Relaxed structures from a DFT study of As on Ga's site at the Ga core of the Frank partial of vacancy type in GaAs (F-43m)

They can include metastable forms and reference structures, such as a clean host or a free molecule. Learned potentials proposed many of the starting structures, and made any amorphous part.

The defect in the dipole's cell (As309Ga307), relaxed in r2SCAN:
616
Lattice="21.3215 -21.2769 -1.8854 20.0624 21.2769 1.9412 0 0 16.0337" pbc="T T T"
Ga 26.287 -11.035 0.03
As 26.29 -8.576 0.035
Ga 28.537 -7.605 0.014
As 33.066 -7.444 0.035
Ga 7.864 -6.642 0.042
Ga 35.273 -6.252 0.049
As 28.507 -5.195 0.028
Ga 24.002 -4.543 0.041
As 7.915 -4.172 0.031
Ga 30.558 -3.879 0.046
Ga 10.278 -3.619 -0.031
Ga 3.355 -2.955 0.029
Ga 37.643 -2.852 0.047
As 24.087 -2.108 0.038
Ga 29.556 -1.691 0.036
Ga 26.35 -1.232 0.014
As 3.506 -0.47 0.04
As 37.773 -0.358 0.019
As 19.112 -18.339 0.084
Ga 21.496 -17.577 0.09
As 21.584 -15.114 0.07
Ga 23.941 -14.334 0.059
Ga 16.94 -14.107 0.076
As 23.969 -11.87 0.05
As 16.995 -11.642 0.069
Ga 19.341 -10.951 0.064
Ga 12.426 -10.411 0.076
As 19.374 -8.5 0.062
As 12.442 -7.955 0.089
Ga 21.695 -7.754 0.053
Ga 14.81 -7.394 0.059
As 21.702 -5.309 0.053
As 14.844 -4.961 0.062
Ga 17.189 -4.329 0.068
As 35.28 -3.73 0.052
As 17.243 -1.909 0.091
Ga 19.556 -1.172 0.071
Ga 12.702 -0.595 0.096
Ga 14.952 2.121 0.217
As 12.597 1.737 0.87
Ga 9.47 7.576 1.786
As 7.359 6.188 1.938
As 14.089 7.661 1.925
As 9.532 10.034 1.876
Ga 11.682 11.346 1.913
Ga 27.46 -14.285 2.035
As 27.474 -11.784 2.04
Ga 29.687 -10.614 2.015
As 29.763 -8.153 2.033
Ga 25.146 -7.763 2.041
Ga 31.892 -6.755 2.042
As 25.144 -5.31 2.043
Ga 27.402 -4.379 2.035
As 4.507 -3.834 2.031
Ga 6.895 -3.166 2.033
Ga 34.062 -2.888 2.047
As 27.707 -1.937 2.019
As 7.178 -0.652 2.022
As 34.191 -0.289 1.965
Ga 4.819 0.319 2.019
Ga 38.974 0.456 2.042
Ga 31.958 0.934 2.036
Ga 25.298 1.973 2.016
As 4.971 2.821 2.009
As 32.144 3.435 2.023
Ga 7.376 3.611 2.017
Ga 34.534 4.013 2.023
As 25.282 4.373 2.023
As 18.529 4.527 2.045
Ga 27.632 4.9 2.013
Ga 20.815 5.309 2.026
As 34.644 6.503 2.008
As 27.725 7.338 2.017
As 20.838 7.747 1.994
Ga 30.101 7.854 2.003
Ga 23.15 8.486 1.996
Ga 16.333 8.591 1.964
As 30.119 10.312 1.998
As 23.183 10.928 1.982
As 16.303 11.032 1.951
Ga 25.524 11.604 1.987
Ga 18.609 11.871 1.964
As 25.562 14.051 1.977
As 18.635 14.326 1.954
Ga 20.975 15.107 1.965
As 21.047 17.567 1.956
As 22.684 -18.404 2.1
Ga 17.944 -17.49 2.088
As 25.119 -15.145 2.066
As 18.064 -15.012 2.078
Ga 20.424 -14.276 2.076
As 20.477 -11.812 2.067
As 13.533 -11.359 2.069
Ga 22.813 -11.043 2.056
Ga 15.887 -10.729 2.072
As 22.837 -8.584 2.054
As 15.915 -8.276 2.074
As 8.957 -7.57 2.054
Ga 18.262 -7.627 2.067
Ga 11.307 -6.967 2.063
As 18.29 -5.189 2.072
As 11.323 -4.483 2.07
Ga 20.604 -4.455 2.062
As 31.885 -4.25 2.056
Ga 13.731 -4.115 2.067
As 20.683 -2.016 2.066
As 13.704 -1.72 2.076
Ga 22.989 -1.25 2.051
Ga 16.08 -1.075 2.082
As 22.995 1.179 2.059
As 16.251 1.317 2.093
Ga 18.516 2.097 2.063
Ga 13.99 5.267 2.128
As 11.567 4.751 2.538
As 12.742 1.5 3.386
As 10.847 6.89 3.663
Ga 12.893 8.287 3.906
As 12.888 10.72 3.924
As 15.145 14.258 3.943
As 17.505 17.602 3.945
As 19.987 20.878 3.945
Ga 26.268 -11.046 4.045
As 26.268 -8.59 4.047
As 12.445 -7.942 4.043
Ga 28.498 -7.601 4.027
As 33.072 -7.456 4.041
As 28.477 -5.211 4.038
Ga 30.509 -3.884 4.046
As 35.278 -3.718 4.045
Ga 3.355 -2.958 4.027
Ga 29.48 -1.7 4.001
Ga 26.38 -1.209 4.047
As 3.511 -0.474 3.999
As 31.433 -0.358 3.999
As 37.744 -0.352 4.049
Ga 1.175 0.399 3.993
Ga 35.397 0.502 4.026
Ga 15.037 2.115 4.029
As 8.554 2.615 4.045
As 35.63 3.04 4.023
Ga 3.751 3.655 3.994
Ga 31.11 4.43 4.033
As 21.899 4.458 4.041
Ga 24.198 5.205 4.044
Ga 17.425 5.352 4.048
As 31.18 6.9 4.015
Ga 33.556 7.452 4.016
As 24.262 7.631 4.003
As 17.433 7.784 3.988
Ga 26.602 8.277 3.986
Ga 19.728 8.592 4
As 26.638 10.71 3.985
As 19.745 11.039 3.976
Ga 29.013 11.247 3.998
Ga 15.127 11.781 3.953
Ga 22.07 11.802 3.983
As 22.118 14.257 3.972
Ga 24.472 14.969 3.982
Ga 17.464 15.134 3.955
Ga 19.873 18.402 3.955
As 19.112 -18.341 4.099
Ga 21.497 -17.582 4.105
As 21.58 -15.119 4.083
Ga 23.935 -14.343 4.074
Ga 16.942 -14.109 4.078
As 23.956 -11.879 4.063
As 16.998 -11.643 4.073
Ga 19.345 -10.949 4.071
Ga 12.433 -10.398 4.057
As 19.378 -8.498 4.069
Ga 21.702 -7.75 4.06
Ga 14.809 -7.374 4.083
Ga 7.857 -6.637 4.058
Ga 35.27 -6.246 4.056
As 21.713 -5.302 4.063
As 14.835 -4.936 4.094
Ga 24.016 -4.533 4.052
Ga 17.185 -4.326 4.077
As 7.9 -4.164 4.062
Ga 37.64 -2.847 4.06
As 24.108 -2.089 4.061
As 17.24 -1.906 4.068
Ga 19.552 -1.166 4.058
Ga 12.707 -0.786 4.135
Ga 8.25 0.113 4.147
As 26.305 1.205 4.127
As 19.551 1.265 4.093
Ga 21.846 2.025 4.052
As 28.683 4.103 4.106
As 15.165 4.508 4.088
Ga 10.268 -3.643 4.175
Ga 11.027 3.095 4.252
As 28.645 1.71 4.584
As 10.353 -1.224 4.815
Ga 9.556 7.335 5.788
As 9.598 9.884 5.833
As 7.348 6.151 5.901
As 13.99 7.53 5.94
Ga 11.683 11.325 5.926
Ga 27.494 -14.307 6.048
As 27.488 -11.8 6.036
Ga 29.716 -10.659 5.958
As 29.775 -8.181 6.002
Ga 31.89 -6.758 6.035
Ga 27.402 -4.391 6.045
As 31.885 -4.25 6.034
As 4.471 -3.849 6.041
Ga 34.072 -2.906 6.044
Ga 4.672 0.341 6.029
Ga 32.011 0.861 6.004
As 4.954 2.824 5.998
As 32.162 3.394 6.014
Ga 7.376 3.603 6.018
Ga 34.542 4.01 6.024
As 25.302 4.371 6.048
Ga 20.795 5.299 6.048
As 34.646 6.5 6.023
As 27.701 7.477 6.017
As 20.85 7.74 6.002
Ga 30.103 7.879 6.014
Ga 16.244 8.522 5.982
Ga 23.159 8.49 6.007
As 30.128 10.332 6.005
As 23.184 10.928 5.991
As 16.279 10.985 5.962
Ga 25.529 11.585 5.997
Ga 18.587 11.849 5.976
As 25.561 14.038 5.99
As 18.625 14.31 5.963
Ga 20.967 15.099 5.972
As 21.045 17.561 5.961
As 22.696 -18.403 6.113
Ga 17.944 -17.483 6.1
As 25.137 -15.145 6.075
As 18.062 -15.005 6.087
Ga 20.421 -14.273 6.084
As 20.475 -11.81 6.076
As 13.534 -11.319 6.075
Ga 22.809 -11.041 6.067
Ga 15.895 -10.732 6.077
As 22.835 -8.583 6.066
As 15.92 -8.287 6.076
Ga 25.143 -7.762 6.053
As 8.972 -7.575 6.06
Ga 18.264 -7.628 6.075
Ga 11.357 -7.094 6.075
As 25.142 -5.311 6.059
As 18.286 -5.194 6.078
As 11.409 -4.666 6.083
Ga 20.598 -4.46 6.068
Ga 13.743 -4.012 6.1
Ga 6.837 -3.167 6.063
As 20.649 -2.026 6.071
As 27.716 -1.955 6.061
As 13.854 -1.567 6.143
Ga 22.959 -1.262 6.064
Ga 16.201 -1.032 6.089
As 6.928 -0.636 6.084
As 34.226 -0.311 6.094
Ga 38.981 0.453 6.059
As 22.891 1.167 6.07
As 16.051 1.371 6.136
Ga 25.139 1.957 6.118
Ga 18.381 2.113 6.084
As 18.498 4.539 6.073
Ga 13.893 5.082 6.075
Ga 27.621 5.089 6.07
As 12.107 3.436 6.386
Ga 28.573 1.842 7.175
As 10.383 -1.188 7.341
As 10.703 6.869 7.844
As 30.518 0.518 7.941
Ga 12.827 8.21 7.937
As 12.871 10.671 7.935
As 15.139 14.252 7.949
Ga 26.288 -11.035 8.045
As 26.292 -8.576 8.05
Ga 28.54 -7.608 8.022
As 33.067 -7.445 8.045
As 28.515 -5.198 8.041
As 7.916 -4.172 8.047
Ga 30.563 -3.874 8.047
Ga 10.279 -3.619 7.984
Ga 3.356 -2.955 8.046
Ga 29.544 -1.692 7.992
Ga 26.343 -1.243 8.037
Ga 8.338 0.21 7.962
Ga 1.173 0.4 8.035
As 26.393 1.147 8.021
As 8.587 2.825 8.045
As 35.631 3.05 8.04
Ga 3.772 3.655 8.004
As 28.738 4.11 7.988
Ga 31.135 4.474 7.999
Ga 24.196 5.215 8.038
As 31.208 6.934 8.013
Ga 33.571 7.491 8.02
As 24.258 7.638 8.022
As 17.441 7.784 7.984
Ga 26.601 8.28 8.045
Ga 19.734 8.589 7.996
As 26.635 10.71 8.016
As 19.745 11.036 7.982
Ga 29.009 11.246 8.009
Ga 15.107 11.767 7.957
Ga 22.068 11.797 7.992
As 22.109 14.25 7.98
Ga 24.459 14.959 7.987
Ga 17.461 15.132 7.963
As 17.507 17.603 7.953
Ga 19.88 18.405 7.964
As 20.012 20.882 7.955
As 19.115 -18.34 8.105
Ga 21.499 -17.576 8.109
As 21.585 -15.113 8.087
Ga 23.941 -14.333 8.076
Ga 16.946 -14.1 8.091
As 23.969 -11.87 8.066
As 16.999 -11.636 8.086
Ga 19.344 -10.948 8.081
Ga 12.428 -10.406 8.092
As 19.375 -8.498 8.08
As 12.443 -7.951 8.105
Ga 21.696 -7.754 8.071
Ga 14.811 -7.391 8.075
Ga 7.865 -6.641 8.059
Ga 35.272 -6.251 8.066
As 21.701 -5.309 8.073
As 14.844 -4.96 8.078
Ga 24.001 -4.544 8.064
Ga 17.188 -4.328 8.085
As 35.279 -3.727 8.056
Ga 37.642 -2.851 8.072
As 24.078 -2.109 8.067
As 17.239 -1.909 8.108
Ga 19.551 -1.172 8.091
Ga 12.701 -0.594 8.112
As 3.507 -0.47 8.059
As 37.762 -0.356 8.08
Ga 35.431 0.518 8.081
As 19.547 1.26 8.066
Ga 21.836 2.022 8.081
As 15.105 4.524 8.12
As 21.902 4.456 8.051
Ga 17.379 5.355 8.084
Ga 14.951 2.121 8.236
Ga 10.728 4.362 8.161
As 12.597 1.737 8.889
Ga 9.471 7.575 9.804
As 14.089 7.66 9.942
As 9.532 10.034 9.893
Ga 11.682 11.344 9.928
Ga 29.686 -10.615 10.032
As 29.761 -8.152 10.048
Ga 27.411 -4.376 10.043
As 4.508 -3.835 10.049
Ga 6.897 -3.166 10.05
As 27.727 -1.944 10.037
As 7.182 -0.652 10.039
As 34.063 -0.295 10.033
Ga 4.825 0.32 10.035
Ga 31.851 1.002 9.997
As 4.973 2.822 10.026
As 32.156 3.48 10.024
Ga 7.377 3.611 10.034
Ga 34.546 4.034 10.034
As 25.292 4.365 10.041
Ga 27.64 4.909 10.033
As 7.36 6.188 9.955
As 34.65 6.52 10.027
As 27.726 7.346 10.018
As 20.837 7.749 10.015
Ga 30.103 7.86 10.022
Ga 23.149 8.491 10.023
Ga 16.332 8.59 9.981
As 30.122 10.317 10.014
As 23.183 10.931 10.002
As 16.303 11.032 9.966
Ga 25.524 11.607 10.01
Ga 18.609 11.871 9.982
As 25.562 14.053 9.995
As 18.636 14.326 9.971
Ga 20.975 15.108 9.983
As 21.048 17.567 9.974
As 22.688 -18.403 10.117
Ga 17.942 -17.489 10.105
As 25.12 -15.143 10.083
As 18.063 -15.01 10.095
Ga 20.424 -14.275 10.093
Ga 27.46 -14.284 10.052
As 20.479 -11.811 10.084
As 27.474 -11.782 10.057
As 13.545 -11.335 10.086
Ga 22.815 -11.041 10.073
Ga 15.897 -10.716 10.089
As 22.84 -8.583 10.071
As 15.92 -8.266 10.091
Ga 25.151 -7.762 10.057
As 8.957 -7.57 10.071
Ga 18.266 -7.622 10.085
Ga 11.307 -6.966 10.08
Ga 31.894 -6.774 10.055
As 25.151 -5.31 10.061
As 18.29 -5.185 10.09
As 11.322 -4.482 10.086
Ga 20.603 -4.453 10.08
As 31.89 -4.263 10.056
Ga 13.73 -4.115 10.084
Ga 34.061 -2.925 10.054
As 20.677 -2.015 10.085
As 13.702 -1.72 10.093
Ga 22.981 -1.248 10.076
Ga 16.077 -1.075 10.1
Ga 38.983 0.455 10.075
As 22.993 1.18 10.065
As 16.247 1.317 10.115
Ga 25.304 1.96 10.056
Ga 18.51 2.098 10.091
As 18.526 4.528 10.067
Ga 13.989 5.267 10.146
Ga 20.811 5.311 10.053
As 11.567 4.75 10.555
As 12.74 1.499 11.406
As 10.846 6.889 11.68
Ga 12.893 8.287 11.923
As 12.887 10.72 11.94
Ga 28.514 -7.574 12.045
Ga 3.358 -2.959 12.044
Ga 29.541 -1.693 12.017
As 3.522 -0.475 12.015
Ga 1.19 0.399 12.009
As 30.546 0.499 12.035
Ga 35.354 0.516 12.036
As 35.62 3.049 12.041
Ga 3.753 3.656 12.011
Ga 31.125 4.477 12.049
As 31.211 6.935 12.032
Ga 33.575 7.483 12.034
As 24.268 7.625 12.02
As 17.432 7.785 12.006
Ga 26.611 8.267 12.004
Ga 19.728 8.592 12.019
As 26.642 10.702 12.003
As 19.745 11.039 11.994
Ga 29.015 11.247 12.016
Ga 15.127 11.778 11.969
Ga 22.07 11.803 12.003
As 15.147 14.255 11.958
As 22.119 14.257 11.99
Ga 24.474 14.968 12.002
Ga 17.466 15.132 11.973
As 17.507 17.599 11.964
Ga 19.876 18.401 11.974
As 19.995 20.877 11.97
As 19.114 -18.34 12.113
Ga 21.498 -17.579 12.12
As 21.583 -15.116 12.1
Ga 23.938 -14.337 12.091
Ga 16.945 -14.105 12.097
As 23.961 -11.872 12.08
As 17 -11.64 12.09
Ga 26.275 -11.034 12.062
Ga 19.346 -10.949 12.088
Ga 12.435 -10.393 12.076
As 26.282 -8.574 12.065
As 19.378 -8.499 12.086
As 12.446 -7.939 12.061
Ga 21.701 -7.754 12.077
As 33.073 -7.458 12.059
Ga 14.81 -7.371 12.101
Ga 7.857 -6.639 12.075
Ga 35.275 -6.256 12.072
As 21.709 -5.308 12.08
As 28.496 -5.176 12.056
As 14.835 -4.934 12.111
Ga 24.01 -4.543 12.068
Ga 17.184 -4.324 12.095
As 7.9 -4.165 12.08
Ga 30.555 -3.875 12.06
As 35.282 -3.729 12.06
Ga 37.641 -2.845 12.075
As 24.101 -2.109 12.074
As 17.238 -1.905 12.086
Ga 19.549 -1.164 12.077
Ga 26.371 -1.238 12.056
As 37.715 -0.348 12.061
As 26.401 1.147 12.068
As 19.562 1.267 12.113
Ga 21.863 2.022 12.073
Ga 15.035 2.115 12.051
As 8.554 2.616 12.063
As 28.736 4.109 12.059
As 15.163 4.508 12.107
As 21.909 4.455 12.058
Ga 24.215 5.196 12.066
Ga 17.422 5.352 12.068
Ga 10.268 -3.644 12.193
Ga 12.707 -0.787 12.153
Ga 8.251 0.113 12.165
Ga 11.025 3.095 12.27
As 10.353 -1.225 12.834
Ga 28.624 1.815 12.812
Ga 9.556 7.336 13.805
As 7.348 6.152 13.918
As 9.596 9.885 13.85
Ga 11.683 11.322 13.943
Ga 29.715 -10.656 13.976
As 29.771 -8.177 14.024
Ga 4.675 0.341 14.047
Ga 31.949 0.867 14.049
As 4.955 2.825 14.016
As 32.158 3.41 14.04
Ga 7.377 3.604 14.035
Ga 34.532 4.024 14.044
As 25.339 4.343 14.048
Ga 27.669 5.056 14.043
As 34.649 6.512 14.039
As 13.989 7.531 13.957
As 27.711 7.452 14.031
As 20.853 7.737 14.018
Ga 30.108 7.878 14.032
Ga 16.244 8.522 13.999
Ga 23.164 8.486 14.021
As 30.131 10.332 14.023
As 23.186 10.925 14.007
As 16.279 10.984 13.979
Ga 25.532 11.577 14.015
Ga 18.587 11.847 13.993
As 25.562 14.033 14.008
As 18.627 14.308 13.98
Ga 20.969 15.098 13.989
As 21.048 17.559 13.978
As 22.696 -18.403 14.128
Ga 17.94 -17.482 14.113
As 25.137 -15.144 14.092
As 18.062 -15.005 14.104
Ga 20.421 -14.272 14.102
Ga 27.494 -14.305 14.065
As 20.476 -11.809 14.094
As 27.488 -11.798 14.054
As 13.533 -11.32 14.093
Ga 22.811 -11.038 14.084
Ga 15.894 -10.732 14.095
As 22.839 -8.58 14.082
As 15.92 -8.287 14.093
Ga 25.148 -7.757 14.071
As 8.971 -7.578 14.078
Ga 18.264 -7.628 14.091
Ga 11.356 -7.095 14.094
Ga 31.891 -6.77 14.057
As 25.151 -5.306 14.073
As 18.286 -5.193 14.094
As 11.409 -4.667 14.101
Ga 20.599 -4.459 14.083
Ga 27.409 -4.369 14.066
As 31.889 -4.256 14.067
Ga 13.743 -4.012 14.118
As 4.471 -3.85 14.058
Ga 6.837 -3.167 14.081
Ga 34.08 -2.944 14.07
As 20.652 -2.024 14.085
As 27.745 -1.942 14.064
Ga 22.962 -1.259 14.072
Ga 16.201 -1.032 14.108
As 6.93 -0.636 14.101
As 34.149 -0.331 14.055
Ga 38.994 0.453 14.054
As 22.946 1.169 14.074
Ga 25.225 1.915 14.063
Ga 18.39 2.112 14.102
As 18.502 4.539 14.09
Ga 13.892 5.083 14.092
Ga 20.801 5.296 14.062
As 13.854 -1.568 14.161
As 16.057 1.371 14.154
As 12.105 3.437 14.404
Ga 28.636 1.811 15.29
As 10.383 -1.189 15.36
As 10.703 6.868 15.861
Ga 8.338 0.209 15.981
Ga 1.172 0.401 16.047
Ga 35.447 0.517 16.034
As 35.627 3.051 16.044
Ga 3.772 3.656 16.021
As 28.738 4.109 16.029
Ga 31.131 4.465 16.039
Ga 24.214 5.2 16.026
As 31.21 6.927 16.034
Ga 33.569 7.49 16.038
As 24.264 7.626 16.032
As 17.442 7.784 16
Ga 12.827 8.21 15.954
Ga 19.735 8.588 16.01
As 12.871 10.671 15.953
As 26.638 10.695 16.033
As 19.745 11.034 15.998
Ga 29.008 11.243 16.026
Ga 15.107 11.764 15.974
Ga 22.069 11.796 16.007
As 15.14 14.249 15.967
As 22.11 14.249 15.997
Ga 24.46 14.957 16.003
Ga 17.462 15.13 15.978
As 17.509 17.601 15.966
Ga 19.883 18.405 15.978
As 20.021 20.881 15.96
As 30.563 0.498 16.063
As 26.411 1.151 16.054
As 19.57 1.26 16.077
Ga 21.868 2.018 16.08
As 8.586 2.824 16.063
As 15.106 4.525 16.136
As 21.915 4.452 16.061
Ga 17.38 5.355 16.098
Ga 26.608 8.259 16.055
Ga 10.727 4.362 16.178
